Relaxed crystal structures

Sr3In (Pnma), relaxed in r2SCAN:
{"group": "Pnma", "cell": {"a": 9.481, "b": 10.668, "c": 7.116}, "sites": [["Sr", "4c", 0.0319, 0.25, 0.8924], ["Sr", "8d", 0.1697, 0.0618, 0.3609], ["In", "4c", 0.8742, 0.25, 0.4457]]}

Sr5In (Pnma), relaxed in r2SCAN:
{"group": "Pnma", "cell": {"a": 8.709, "b": 18.062, "c": 7.567}, "sites": [["Sr", "4c", 0.8933, 0.25, 0.3709], ["Sr", "8d", 0.0435, 0.1371, 0.8314], ["Sr", "8d", 0.1826, 0.0598, 0.3469], ["In", "4c", 0.7516, 0.25, 0.9531]]}

Sr4In (Pbcm), relaxed in r2SCAN:
{"group": "Pbcm", "cell": {"a": 7.361, "b": 9.312, "c": 14.04}, "sites": [["Sr", "4c", 0.1144, 0.25, 0], ["Sr", "8e", 0.6079, 0.1066, 0.1145], ["Sr", "4d", 0.1264, 0.9636, 0.25], ["In", "4d", 0.6994, 0.8056, 0.25]]}

Sr8O (Fm-3m), relaxed in r2SCAN:
{"group": "Fm-3m", "cell": {"a": 11.915}, "sites": [["O", "4a", 0, 0, 0], ["Sr", "24e", 0.2268, 0, 0], ["Sr", "8c", 0.25, 0.25, 0.25]]}

Sr7In (Pnma), relaxed in r2SCAN:
{"group": "Pnma", "cell": {"a": 8.56, "b": 25.454, "c": 7.57}, "sites": [["Sr", "4c", 0.7548, 0.25, 0.8678], ["Sr", "8d", 0.908, 0.1696, 0.3291], ["Sr", "8d", 0.0457, 0.1119, 0.8424], ["Sr", "8d", 0.1838, 0.0308, 0.3434], ["In", "4c", 0.6163, 0.25, 0.4525]]}

Sr4In (P21/c), relaxed in r2SCAN:
{"group": "P2_1/c", "cell": {"a": 14.632, "b": 7.51, "c": 8.831, "beta": 99.71}, "sites": [["Sr", "4e", 0.0733, 0.3514, 0.2037], ["Sr", "4e", 0.1708, 0.8362, 0.0888], ["Sr", "4e", 0.3074, 0.3759, 0.9782], ["Sr", "4e", 0.4555, 0.8312, 0.1624], ["In", "4e", 0.3102, 0.9526, 0.8342]]}

Sr5In (P21/c), relaxed in r2SCAN:
{"group": "P2_1/c", "cell": {"a": 18.713, "b": 7.534, "c": 8.717, "beta": 105.01}, "sites": [["Sr", "4e", 0.0434, 0.3475, 0.2074], ["Sr", "4e", 0.1553, 0.8475, 0.131], ["Sr", "4e", 0.2366, 0.3336, 0.0353], ["Sr", "4e", 0.3445, 0.8733, 0.9445], ["Sr", "4e", 0.4646, 0.3288, 0.156], ["In", "4e", 0.3479, 0.4529, 0.8037]]}

Sr5In (Cmcm), relaxed in r2SCAN:
{"group": "Cmcm", "cell": {"a": 4.504, "b": 14.883, "c": 17.53}, "sites": [["Sr", "8f", 0, 0.1539, 0.0608], ["Sr", "8f", 0, 0.4372, 0.134], ["Sr", "4c", 0, 0.7294, 0.25], ["In", "4c", 0, 0.0534, 0.25]]}

Sr7In (Cmcm), relaxed in r2SCAN:
{"group": "Cmcm", "cell": {"a": 4.488, "b": 15.031, "c": 24.027}, "sites": [["Sr", "8f", 0, 0.1395, 0.0232], ["Sr", "8f", 0, 0.4519, 0.1144], ["Sr", "8f", 0, 0.7354, 0.1644], ["Sr", "4c", 0, 0.0285, 0.25], ["In", "4c", 0, 0.3516, 0.25]]}
